Relaxed structures from a DFT study of interstitial H in amorphous In-Sn-Zn oxide (In:Sn:Zn = 3:1:2)

They can include metastable forms and reference structures, such as a clean host or a free molecule. Learned potentials proposed many of the starting structures, and made any amorphous part.

A periodic cell (HIn30O85Sn10Zn20, charge +1), relaxed in r2SCAN:
146
Lattice="12.2567 0 0 0 12.2567 0 0 0 12.2567" pbc="T T T"
O 7.603 9.162 0.003
O 7.806 3.433 0.11
Zn 2.617 3.287 0.237
O 9.35 0.91 0.299
O 9.724 6.136 0.263
Zn 7.773 7.147 0.279
In 11.543 10.301 0.262
O 11.126 3.338 0.645
O 5.986 6.402 0.711
O 0.95 9.021 0.929
O 0.153 12.223 0.915
Sn 7.599 1.453 1.105
O 0.198 6.268 1.105
Sn 6.106 4.345 1.236
Sn 9.364 4.317 1.153
In 4.862 9.79 1.215
O 3.804 0.749 1.633
Zn 10.302 7.489 1.622
O 10.211 9.63 1.645
In 10.847 1.238 1.751
O 3.018 6.6 1.785
In 8.055 9.839 1.918
In 2.015 11.853 1.915
O 1.996 3.533 2.063
In 0.126 4.398 2.088
O 6.229 2.531 2.228
O 7.801 5.019 2.151
Sn 1.254 7.561 2.331
O 8.436 7.658 2.284
O 3.166 10.19 2.298
O 7.49 12.03 2.254
O 9.133 2.484 2.458
Zn 5.849 6.973 2.628
O 6.036 9.025 2.696
O 5.239 5.044 2.932
O 10.461 4.9 2.962
In 3.226 4.891 3.24
O 11.535 7.841 3.191
In 4.821 1.264 3.343
O 11.782 2.482 3.395
O 10.433 12.115 3.422
O 1.074 5.705 3.719
Zn 8.26 6.181 3.698
In 10.708 9.856 3.726
O 1.724 0.561 3.786
Zn 1.643 2.489 3.915
O 8.461 10.141 4.022
O 3.674 2.858 4.136
O 2.122 8.233 4.05
In 8.377 0.087 4.245
Sn 9.972 3.193 4.239
O 0.393 10.465 4.168
In 3.382 9.954 4.283
Zn 12.11 0.183 4.403
Zn 6.673 3.298 4.526
In 11.289 6.239 4.529
O 6.574 6.909 4.478
O 4.441 11.834 4.586
O 6.559 1.32 4.671
O 8.301 4.3 4.767
In 6.806 8.982 4.766
O 9.425 6.819 5.317
O 9.378 1.653 5.391
O 3.554 5.503 5.377
O 4.774 8.902 5.405
In 2.047 6.869 5.591
Zn 2.469 0.231 5.703
O 10.868 4.335 5.705
O 1.564 3.12 5.834
O 10.701 9.657 5.947
O 5.619 3.921 6.122
In 5.52 6.115 6.065
In 0.552 10.121 6.239
O 2.623 10.516 6.23
O 0.478 0.063 6.298
In 5.579 0.249 6.308
In 3.612 3.312 6.282
O 0.108 6.511 6.329
O 8.128 11.819 6.492
In 9.008 5.163 6.7
O 7.505 8.824 6.681
O 3.742 1.23 6.778
In 0.359 4.373 6.877
In 9.441 8.22 6.956
Zn 9.903 11.065 7.029
O 2.372 8.088 7.235
Sn 4.025 9.31 7.267
Sn 8.705 1.447 7.406
O 7.081 5.722 7.501
O 5.357 10.795 7.598
O 6.645 1.451 7.677
O 8.625 3.409 7.681
O 4.872 7.369 7.7
Zn 6.601 3.61 7.774
Zn 7.298 10.364 7.841
O 10.39 0.444 7.873
In 0.062 1.122 8.102
O 1.694 5.538 8.221
O 9.957 6.553 8.153
O 0.109 9.051 8.161
Zn 12.181 6.881 8.277
H 1.01 9.111 8.518
O 9.448 9.77 8.5
O 0.153 3.179 8.585
O 3.588 3.262 8.704
Zn 3.4 1.248 8.752
O 1.725 0.33 8.977
In 3.106 6.959 8.95
In 6.439 6.832 9.166
O 3.569 9.331 9.303
Zn 1.938 3.959 9.378
O 8.64 1.573 9.62
O 6.779 8.832 9.572
O 6.39 3.319 9.685
Zn 11.152 9.652 9.661
O 7.292 11.269 9.729
In 6.604 1.074 9.828
O 4.64 0.234 9.902
O 4.659 6.006 10.085
O 11.823 6.338 10.07
In 5.28 10.294 10.103
Zn 4.715 4.017 10.227
Zn 8.21 3.487 10.283
Sn 9.84 6.348 10.337
O 9.899 4.311 10.385
O 11.698 1.254 10.462
Sn 8.436 9.704 10.502
O 7.846 6.295 10.599
Zn 9.849 0.53 10.678
In 11.646 3.321 10.721
O 9.972 8.339 10.7
O 0.465 10.295 10.737
O 2.238 7.178 10.89
In 1.193 0.197 10.983
O 10.05 10.894 11.011
O 1.279 4.17 11.214
O 2.755 1.715 11.422
In 2.237 9.274 11.418
Zn 0.752 6.124 11.538
O 6.153 1.4 11.921
O 4.2 8.64 11.935
Sn 4.296 0.494 11.951
O 2.669 11.332 12.029
In 4.026 6.541 12.12
O 5.469 11.097 12.061
O 4.407 4.23 12.251

A periodic cell (HIn30O85Sn10Zn20, charge +1), relaxed in HSE06:
146
Lattice="12.2567 0 0 0 12.2567 0 0 0 12.2567" pbc="T T T"
O 7.628 9.166 0.003
O 7.799 3.433 0.125
Zn 2.615 3.294 0.23
Zn 7.776 7.141 0.235
O 9.356 0.935 0.317
O 9.679 6.111 0.251
In 11.538 10.325 0.291
O 11.096 3.362 0.648
O 6 6.386 0.677
O 0.147 12.229 0.937
O 0.932 9.022 0.97
Sn 7.597 1.449 1.108
O 0.138 6.288 1.1
Sn 6.094 4.341 1.245
Sn 9.338 4.314 1.176
In 4.864 9.792 1.222
O 3.833 0.741 1.622
Zn 10.304 7.46 1.626
O 2.939 6.553 1.73
O 10.227 9.625 1.668
In 10.837 1.244 1.774
In 8.078 9.815 1.92
In 2.036 11.885 1.899
O 1.965 3.546 2.055
In 0.103 4.415 2.068
O 6.208 2.513 2.185
O 7.778 5.007 2.169
Sn 1.229 7.539 2.334
O 8.439 7.644 2.29
O 3.189 10.236 2.308
O 7.533 12.031 2.255
O 9.129 2.497 2.468
Zn 5.919 6.973 2.597
O 6.063 9.034 2.676
O 5.19 5.091 2.875
O 10.449 4.91 2.971
In 3.204 4.902 3.215
O 11.533 7.831 3.215
In 4.81 1.294 3.337
O 11.762 2.505 3.381
O 10.447 12.109 3.436
O 1.06 5.707 3.699
Zn 8.271 6.168 3.718
In 10.72 9.837 3.746
O 1.699 0.57 3.76
Zn 1.621 2.5 3.899
O 2.157 8.206 4.016
O 8.47 10.129 4.019
O 3.659 2.871 4.117
In 8.394 0.067 4.242
Sn 9.98 3.2 4.24
O 0.394 10.433 4.213
In 3.358 9.963 4.281
Zn 12.126 0.146 4.413
In 11.293 6.231 4.541
O 6.572 6.906 4.482
O 4.369 11.89 4.599
O 6.543 1.278 4.666
Zn 6.761 3.211 4.682
O 8.32 4.3 4.786
In 6.818 8.967 4.757
O 9.441 6.808 5.335
O 9.338 1.669 5.367
O 3.554 5.504 5.361
O 4.792 8.959 5.379
In 2.059 6.876 5.575
Zn 2.487 0.226 5.685
O 10.876 4.328 5.709
O 1.566 3.151 5.822
O 10.714 9.649 5.97
O 5.605 3.908 6.146
In 5.524 6.09 6.051
O 2.626 10.498 6.231
O 0.499 0.062 6.314
In 5.542 0.259 6.312
In 3.602 3.315 6.253
O 0.135 6.493 6.319
In 0.558 10.133 6.274
O 8.161 11.824 6.488
In 9.023 5.164 6.716
O 7.528 8.835 6.664
O 3.73 1.256 6.789
In 0.365 4.377 6.878
In 9.446 8.222 6.96
Zn 9.917 11.065 7.05
O 2.397 8.079 7.215
Sn 4.046 9.3 7.242
Sn 8.709 1.438 7.397
O 7.081 5.714 7.491
O 8.619 3.393 7.645
O 5.364 10.797 7.57
O 6.657 1.432 7.664
O 4.883 7.36 7.66
O 10.409 0.474 7.841
Zn 6.614 3.611 7.797
Zn 7.31 10.377 7.82
In 0.07 1.132 8.104
O 9.958 6.557 8.143
O 1.684 5.568 8.24
O 0.136 9.068 8.184
Zn 12.22 6.887 8.283
O 9.452 9.771 8.508
O 0.155 3.181 8.573
H 1.02 9.15 8.567
O 3.573 3.284 8.724
Zn 3.389 1.278 8.768
In 3.119 6.987 8.949
O 1.713 0.349 8.996
In 6.438 6.846 9.139
O 3.619 9.311 9.267
Zn 1.918 3.982 9.378
O 8.643 1.558 9.609
O 6.776 8.832 9.576
O 6.395 3.297 9.696
Zn 11.149 9.622 9.694
O 7.291 11.261 9.719
In 6.613 1.067 9.818
O 4.647 0.248 9.896
O 4.662 6.031 10.073
O 11.806 6.37 10.076
In 5.285 10.314 10.059
Zn 4.727 4.036 10.217
Zn 8.215 3.47 10.312
O 9.909 4.308 10.34
Sn 9.834 6.338 10.318
O 11.703 1.261 10.48
O 7.849 6.288 10.547
Sn 8.43 9.701 10.496
Zn 9.851 0.527 10.698
In 11.634 3.318 10.732
O 9.938 8.323 10.687
O 0.46 10.284 10.778
O 2.234 7.195 10.879
In 1.191 0.195 10.989
O 10.04 10.88 11.03
O 1.252 4.17 11.219
O 2.758 1.696 11.446
Zn 0.747 6.135 11.534
In 2.212 9.262 11.496
Sn 4.305 0.483 11.942
O 6.181 1.34 11.912
O 4.149 8.62 11.999
O 5.425 11.061 12.027
O 2.653 11.336 12.034
In 4.029 6.534 12.121
O 4.412 4.234 12.243

A periodic cell (HIn30O85Sn10Zn20, charge -1), relaxed in r2SCAN:
146
Lattice="12.2567 0 0 0 12.2567 0 0 0 12.2567" pbc="T T T"
O 7.715 9.154 0.009
O 7.771 3.409 0.131
Zn 2.643 3.292 0.236
In 11.532 10.275 0.228
O 9.393 0.904 0.334
O 9.705 6.163 0.255
Zn 7.781 7.151 0.297
O 11.141 3.366 0.627
O 5.985 6.419 0.727
O 0.125 12.219 0.808
O 0.958 9.021 0.937
Sn 7.63 1.454 1.143
Sn 9.368 4.324 1.089
O 0.134 6.297 1.102
Sn 6.113 4.352 1.256
In 4.781 9.797 1.323
O 3.879 0.712 1.62
Zn 10.358 7.482 1.639
O 2.995 6.554 1.728
O 10.285 9.653 1.721
In 10.898 1.211 1.802
In 2.028 11.899 1.783
O 1.994 3.528 2.038
In 8.098 9.802 1.954
In 0.118 4.387 2.086
O 7.816 5.027 2.13
O 6.24 2.541 2.291
Sn 1.27 7.527 2.324
O 8.502 7.647 2.297
O 7.559 12.028 2.27
O 9.138 2.479 2.43
O 3.102 10.241 2.384
Zn 5.803 6.987 2.642
O 6.081 9.006 2.671
O 10.433 4.938 2.945
O 5.206 5.058 2.922
In 3.191 4.85 3.245
O 11.587 7.863 3.236
In 4.766 1.243 3.375
O 11.744 2.561 3.354
O 1.561 0.567 3.531
O 10.569 12.049 3.508
O 1.071 5.715 3.645
Zn 8.265 6.208 3.695
In 10.863 9.854 3.813
Zn 1.573 2.42 3.993
O 2.191 8.147 4.021
O 8.415 10.13 4.041
O 3.651 2.837 4.125
Sn 9.929 3.214 4.203
In 8.395 0.016 4.276
In 2.954 10.101 4.414
Zn 6.67 3.223 4.46
In 11.278 6.218 4.527
O 6.558 6.937 4.473
Zn 12.207 0.095 4.57
O 0.596 10.385 4.618
O 6.508 1.217 4.665
O 8.246 4.308 4.736
O 4.145 11.978 4.717
In 6.762 9.008 4.829
O 9.27 1.675 5.317
O 3.61 5.555 5.342
O 4.687 9.133 5.34
O 9.443 6.801 5.354
O 1.661 3.542 5.631
In 2.03 6.819 5.601
O 10.795 4.285 5.703
Zn 2.505 0.319 5.945
O 10.628 9.691 5.901
In 5.534 6.096 6.044
O 0.691 0.903 6.128
O 5.645 3.888 6.061
In 5.549 0.24 6.335
In 3.63 3.367 6.254
O 0.118 6.382 6.298
O 2.583 10.661 6.503
O 8.147 11.806 6.501
In 8.935 5.159 6.685
O 7.582 8.708 6.699
In 0.576 9.823 6.73
O 3.833 1.363 6.909
In 0.28 4.308 6.857
In 9.625 8.206 7.06
Zn 9.988 11.092 7.051
O 2.274 8.2 7.16
Sn 4.03 9.379 7.248
Sn 8.685 1.448 7.362
O 6.983 5.653 7.525
O 4.825 7.414 7.631
O 5.438 10.792 7.614
O 10.41 0.554 7.737
O 6.648 1.435 7.685
O 8.588 3.401 7.679
Zn 6.554 3.562 7.765
Zn 7.366 10.292 7.822
H 12.168 11.067 7.916
In 0.088 1.093 8.113
O 11.782 8.511 8.059
O 1.728 5.62 8.237
O 9.781 6.414 8.217
Zn 0.021 6.735 8.405
O 9.346 9.852 8.519
O 0.198 3.206 8.589
O 3.608 3.372 8.736
Zn 3.452 1.377 8.862
In 3.098 7.069 8.941
O 1.796 0.436 9.012
In 6.441 6.85 9.136
O 3.623 9.301 9.308
Zn 1.947 4.042 9.381
O 8.657 1.525 9.61
O 6.8 8.812 9.595
Zn 11.247 9.598 9.563
O 6.354 3.265 9.686
In 6.635 1.016 9.832
O 7.277 11.239 9.821
O 4.666 0.215 9.919
O 11.76 5.949 10.11
O 4.65 6.072 10.076
Zn 4.738 4.08 10.237
In 5.326 10.25 10.165
Zn 8.157 3.414 10.276
Sn 9.782 6.289 10.329
O 11.703 1.316 10.431
O 9.788 4.243 10.541
Sn 8.5 9.692 10.489
O 7.791 6.287 10.623
O 10.029 8.288 10.646
Zn 9.888 0.546 10.717
In 11.653 3.42 10.683
O 0.48 10.284 10.708
O 2.19 7.197 10.879
In 1.18 0.221 10.968
O 10.097 10.887 10.995
O 1.334 4.17 11.235
O 2.801 1.703 11.449
In 2.224 9.28 11.401
Zn 0.745 6.112 11.558
Sn 4.346 0.477 11.948
O 6.205 1.355 11.943
O 4.167 8.654 11.991
O 2.677 11.336 11.996
In 4.034 6.554 12.114
O 5.455 11.047 12.128
O 4.44 4.24 12.245

A periodic cell (HIn30O85Sn10Zn20, charge -1), relaxed in HSE06:
146
Lattice="12.2567 0 0 0 12.2567 0 0 0 12.2567" pbc="T T T"
O 7.743 9.16 0.013
O 7.771 3.42 0.148
Zn 2.635 3.304 0.228
O 9.664 6.131 0.243
In 11.515 10.294 0.249
Zn 7.781 7.149 0.252
O 9.399 0.933 0.351
O 11.107 3.406 0.622
O 5.997 6.404 0.705
O 0.116 12.216 0.824
O 0.93 9.018 0.972
Sn 9.344 4.327 1.134
O 0.089 6.315 1.104
Sn 7.632 1.461 1.152
Sn 6.102 4.352 1.271
In 4.774 9.808 1.328
O 3.927 0.649 1.627
Zn 10.355 7.455 1.643
O 2.925 6.516 1.689
O 10.292 9.652 1.746
In 10.885 1.2 1.825
In 2.04 11.905 1.776
O 1.963 3.539 2.036
In 8.11 9.778 1.963
In 0.095 4.402 2.069
O 7.791 5.019 2.159
O 6.232 2.536 2.273
Sn 1.246 7.513 2.331
O 8.502 7.636 2.301
O 7.592 12.045 2.275
O 9.132 2.498 2.439
O 3.107 10.256 2.396
Zn 5.865 6.992 2.62
O 6.083 9.012 2.653
O 5.168 5.098 2.885
O 10.425 4.944 2.96
In 3.172 4.871 3.218
O 11.72 2.565 3.336
O 11.586 7.856 3.258
In 4.768 1.247 3.373
O 1.546 0.579 3.5
O 10.575 12.038 3.521
O 1.055 5.709 3.63
Zn 8.277 6.206 3.72
In 10.887 9.849 3.82
Zn 1.577 2.435 3.938
O 2.193 8.136 4.008
O 8.379 10.131 4.04
O 3.655 2.848 4.087
Sn 9.934 3.215 4.21
In 8.405 0 4.28
In 2.953 10.095 4.413
Zn 6.725 3.17 4.539
In 11.287 6.212 4.539
O 6.556 6.939 4.482
Zn 12.229 0.09 4.571
O 0.607 10.377 4.635
O 6.495 1.194 4.67
O 4.127 12 4.725
O 8.263 4.303 4.753
In 6.755 9.003 4.829
O 9.247 1.679 5.298
O 3.606 5.553 5.327
O 4.69 9.15 5.33
O 9.461 6.787 5.368
O 1.666 3.521 5.618
In 2.049 6.83 5.599
O 10.807 4.275 5.704
O 10.627 9.689 5.893
Zn 2.507 0.31 5.966
In 5.532 6.079 6.036
O 0.696 0.892 6.142
O 5.634 3.881 6.074
In 3.631 3.359 6.196
In 5.522 0.253 6.343
O 0.151 6.355 6.286
O 2.596 10.645 6.5
O 8.192 11.812 6.505
In 8.946 5.16 6.7
O 7.592 8.728 6.688
In 0.588 9.83 6.735
In 0.298 4.298 6.837
O 3.828 1.388 6.914
In 9.62 8.219 7.051
Zn 10.032 11.096 7.08
O 2.292 8.199 7.151
Sn 4.044 9.368 7.234
Sn 8.691 1.439 7.358
O 6.981 5.655 7.515
O 8.576 3.384 7.636
O 4.829 7.404 7.608
O 5.442 10.792 7.588
O 10.429 0.588 7.728
O 6.659 1.414 7.68
Zn 6.565 3.557 7.777
Zn 7.39 10.32 7.801
H 12.158 11.075 7.893
O 11.8 8.521 8.047
In 0.096 1.119 8.114
O 1.747 5.646 8.246
O 9.772 6.436 8.202
Zn 0.045 6.746 8.4
O 9.357 9.851 8.524
O 0.199 3.222 8.576
O 3.599 3.376 8.79
Zn 3.443 1.398 8.874
O 1.782 0.455 9.031
In 3.114 7.088 8.95
In 6.443 6.863 9.117
O 3.668 9.29 9.28
Zn 1.931 4.066 9.379
O 8.657 1.517 9.608
O 6.801 8.812 9.607
Zn 11.247 9.556 9.585
O 6.365 3.252 9.695
In 6.644 1.017 9.83
O 7.28 11.237 9.801
O 4.673 0.235 9.921
O 11.753 5.994 10.109
O 4.66 6.096 10.08
In 5.334 10.276 10.113
Zn 4.757 4.096 10.24
Zn 8.164 3.402 10.312
Sn 9.778 6.284 10.307
O 11.712 1.326 10.447
O 9.807 4.247 10.436
Sn 8.496 9.691 10.484
O 7.796 6.287 10.581
O 10.002 8.277 10.637
Zn 9.893 0.547 10.733
In 11.641 3.418 10.691
O 0.467 10.267 10.741
O 2.187 7.211 10.873
In 1.176 0.213 10.977
O 10.079 10.88 11.019
O 1.305 4.171 11.239
O 2.794 1.672 11.507
In 2.194 9.264 11.472
Zn 0.737 6.125 11.558
Sn 4.354 0.462 11.947
O 6.225 1.31 11.947
O 2.659 11.328 12.002
In 4.038 6.551 12.122
O 4.109 8.633 12.06
O 5.416 11.01 12.087
O 4.443 4.243 12.253

A periodic cell (HIn30O85Sn10Zn20, charge +1), relaxed in r2SCAN:
146
Lattice="12.2567 0 0 0 12.2567 0 0 0 12.2567" pbc="T T T"
O 7.825 3.434 0.081
Zn 2.618 3.285 0.227
O 9.753 6.154 0.243
O 9.366 0.886 0.302
Zn 7.777 7.151 0.282
In 11.532 10.242 0.281
O 11.138 3.327 0.607
O 5.987 6.396 0.698
O 0.16 12.206 0.925
O 0.961 8.997 0.967
Sn 7.621 1.459 1.109
Sn 9.381 4.323 1.114
O 0.21 6.244 1.113
Sn 6.121 4.343 1.222
In 4.842 9.808 1.231
O 3.827 0.744 1.635
Zn 10.3 7.482 1.652
O 10.223 9.631 1.694
In 10.846 1.217 1.765
O 3.037 6.604 1.812
In 8.064 9.834 1.921
In 2.039 11.831 1.927
O 2.013 3.548 2.053
In 0.122 4.377 2.094
O 7.82 5.027 2.114
O 6.253 2.542 2.224
O 8.43 7.648 2.269
O 3.162 10.167 2.34
O 7.489 12.036 2.258
O 9.133 2.492 2.414
Sn 1.251 7.533 2.363
Zn 5.836 6.974 2.614
O 6.041 9.027 2.681
O 10.456 4.898 2.944
O 5.263 5.032 2.929
O 11.532 7.833 3.21
In 4.861 1.24 3.333
In 3.239 4.916 3.252
O 11.762 2.479 3.374
O 10.447 12.105 3.44
O 1.736 0.582 3.727
O 1.06 5.704 3.712
Zn 8.239 6.184 3.684
Zn 1.707 2.494 3.836
In 10.738 9.853 3.785
O 8.442 10.124 4.023
O 3.747 2.866 4.1
O 2.089 8.214 4.095
Sn 9.933 3.198 4.203
In 8.366 0.051 4.258
In 3.3 9.955 4.335
O 0.416 10.511 4.259
Zn 12.118 0.253 4.413
Zn 6.614 3.34 4.465
In 11.282 6.22 4.536
O 6.552 6.925 4.46
O 4.413 11.834 4.598
O 6.544 1.338 4.674
O 8.27 4.308 4.737
In 6.747 9.005 4.755
O 9.31 1.668 5.333
O 9.407 6.786 5.305
O 3.556 5.557 5.37
O 4.707 8.887 5.436
Zn 2.528 0.308 5.639
O 1.646 3.226 5.684
O 10.837 4.293 5.696
In 2.016 6.877 5.663
O 10.688 9.573 5.952
O 5.631 3.978 6.113
In 5.504 6.184 6.074
O 0.606 0.316 6.229
In 3.652 3.342 6.23
In 5.613 0.217 6.305
In 0.555 10.252 6.337
O 2.641 10.593 6.301
O 0.086 6.422 6.35
O 8.041 11.819 6.462
In 8.963 5.157 6.679
O 7.415 8.76 6.666
O 3.786 1.27 6.777
In 0.331 4.191 6.835
In 9.372 8.204 6.926
Zn 10.076 11.021 7.199
Sn 8.623 1.463 7.32
O 2.178 8.171 7.309
Sn 3.962 9.325 7.309
O 7.048 5.773 7.514
O 5.349 10.779 7.626
O 6.597 1.471 7.705
O 8.57 3.42 7.667
O 4.75 7.382 7.722
O 10.292 0.556 7.769
Zn 6.557 3.637 7.786
Zn 7.319 10.358 7.803
O 9.956 6.534 8.139
In 0.006 0.855 8.163
O 1.69 5.46 8.188
O 12.017 10.744 8.164
Zn 12.13 6.572 8.258
O 9.271 9.734 8.475
O 0.243 3.003 8.558
Zn 3.579 1.325 8.735
O 3.631 3.282 8.72
H 2.021 11.575 8.768
In 3.013 6.961 8.964
O 1.891 0.238 9.053
In 6.399 6.85 9.187
O 3.531 9.417 9.344
Zn 1.949 3.905 9.364
O 8.659 1.604 9.637
O 6.75 8.828 9.603
Zn 11.222 9.801 9.623
O 6.403 3.345 9.698
O 7.298 11.278 9.756
O 4.67 0.258 9.92
In 6.649 1.083 9.858
O 4.626 6.024 10.086
O 11.846 6.343 10.076
In 5.304 10.314 10.096
Zn 8.24 3.505 10.25
Zn 4.739 4.049 10.245
O 9.936 4.33 10.342
Sn 9.853 6.381 10.332
O 11.741 1.176 10.41
Sn 8.457 9.694 10.472
O 7.863 6.332 10.593
O 10.068 8.381 10.624
Zn 9.822 0.517 10.677
In 11.647 3.27 10.674
O 0.515 10.307 10.83
O 2.23 7.155 10.919
O 10.073 10.895 10.995
In 1.172 0.18 11.144
O 1.269 4.137 11.188
O 2.731 1.689 11.429
In 2.249 9.254 11.437
Zn 0.754 6.084 11.557
O 6.162 1.411 11.937
Sn 4.317 0.493 11.962
O 4.198 8.63 11.963
In 4.023 6.539 12.133
O 5.485 11.093 12.071
O 2.713 11.32 12.071
O 7.674 9.156 12.25
O 4.405 4.225 12.254

A periodic cell (HIn30O85Sn10Zn20, charge +1), relaxed in HSE06:
146
Lattice="12.2567 0 0 0 12.2567 0 0 0 12.2567" pbc="T T T"
O 7.813 3.436 0.1
Zn 2.62 3.292 0.219
O 9.703 6.131 0.234
Zn 7.782 7.147 0.238
O 9.372 0.917 0.317
In 11.528 10.264 0.308
O 11.107 3.357 0.609
O 6.005 6.382 0.662
O 0.155 12.215 0.933
O 0.942 9 0.999
Sn 7.618 1.459 1.116
Sn 9.353 4.32 1.139
O 0.143 6.274 1.108
Sn 6.107 4.343 1.24
In 4.833 9.813 1.248
O 3.861 0.724 1.627
Zn 10.302 7.455 1.658
O 10.238 9.626 1.716
In 10.834 1.219 1.786
O 2.951 6.566 1.752
In 8.084 9.81 1.925
In 2.057 11.862 1.911
O 1.977 3.563 2.041
In 0.098 4.399 2.067
O 7.796 5.015 2.139
O 6.237 2.529 2.2
O 8.43 7.635 2.275
O 7.535 12.04 2.259
O 9.129 2.505 2.424
Sn 1.224 7.519 2.364
O 3.17 10.208 2.358
Zn 5.911 6.981 2.582
O 6.063 9.037 2.664
O 5.202 5.097 2.866
O 10.446 4.906 2.953
In 3.21 4.935 3.222
O 11.529 7.825 3.237
In 4.843 1.271 3.33
O 11.743 2.493 3.359
O 10.46 12.098 3.452
O 1.71 0.596 3.697
O 1.044 5.7 3.688
Zn 8.252 6.174 3.707
Zn 1.678 2.509 3.815
In 10.751 9.838 3.803
O 8.443 10.111 4.02
O 3.725 2.883 4.071
O 2.112 8.188 4.07
Sn 9.946 3.203 4.203
In 8.384 0.026 4.257
In 3.26 9.966 4.342
O 0.421 10.491 4.296
Zn 12.134 0.229 4.416
In 11.291 6.209 4.548
O 6.552 6.922 4.466
Zn 6.723 3.232 4.62
O 4.34 11.89 4.612
O 6.524 1.283 4.673
In 6.752 8.991 4.749
O 8.295 4.308 4.757
O 9.261 1.686 5.303
O 9.428 6.773 5.325
O 3.555 5.553 5.355
O 4.716 8.947 5.41
Zn 2.534 0.313 5.633
O 1.646 3.234 5.676
O 10.849 4.28 5.7
In 2.032 6.883 5.657
O 10.697 9.572 5.964
O 5.622 3.955 6.13
In 5.511 6.149 6.057
O 0.622 0.32 6.24
In 3.645 3.343 6.183
In 5.567 0.225 6.312
O 0.118 6.391 6.34
O 2.636 10.577 6.312
In 0.551 10.286 6.364
O 8.104 11.813 6.463
O 7.438 8.768 6.65
In 8.984 5.156 6.698
O 3.776 1.301 6.791
In 0.344 4.192 6.83
In 9.382 8.212 6.925
Zn 10.07 11.034 7.21
Sn 8.632 1.452 7.31
O 2.214 8.157 7.297
Sn 3.985 9.316 7.288
O 7.05 5.758 7.502
O 8.564 3.403 7.63
O 5.359 10.783 7.593
O 10.322 0.592 7.725
O 6.615 1.441 7.69
O 4.768 7.37 7.679
Zn 6.571 3.629 7.805
Zn 7.33 10.368 7.786
O 9.969 6.542 8.127
In 0.012 0.879 8.165
O 1.691 5.488 8.209
O 12.014 10.758 8.181
Zn 12.147 6.562 8.265
O 0.242 3.016 8.548
O 9.273 9.738 8.478
Zn 3.571 1.357 8.755
O 3.622 3.3 8.764
H 2.011 11.603 8.768
In 3.035 6.987 8.964
O 1.88 0.256 9.064
In 6.403 6.86 9.156
O 3.587 9.383 9.314
Zn 1.932 3.929 9.367
O 8.662 1.582 9.626
O 6.752 8.822 9.61
Zn 11.217 9.814 9.645
O 6.409 3.316 9.706
In 6.659 1.067 9.849
O 7.295 11.264 9.754
O 4.676 0.264 9.917
O 4.638 6.05 10.079
O 11.829 6.348 10.085
In 5.314 10.317 10.075
Zn 4.758 4.067 10.245
Zn 8.245 3.48 10.279
O 9.94 4.326 10.303
Sn 9.848 6.372 10.32
O 11.751 1.194 10.419
O 7.869 6.329 10.539
Sn 8.458 9.685 10.464
O 10.046 8.368 10.605
Zn 9.83 0.519 10.701
In 11.637 3.28 10.684
O 2.231 7.17 10.909
O 0.511 10.303 10.865
O 10.064 10.886 11.016
In 1.169 0.18 11.151
O 1.247 4.137 11.199
O 2.734 1.667 11.46
In 2.224 9.241 11.503
Zn 0.753 6.099 11.557
O 6.188 1.354 11.932
Sn 4.327 0.479 11.954
O 4.151 8.617 12.026
In 4.03 6.536 12.133
O 5.447 11.058 12.05
O 2.7 11.32 12.075
O 7.707 9.158 12.249
O 4.412 4.229 12.251
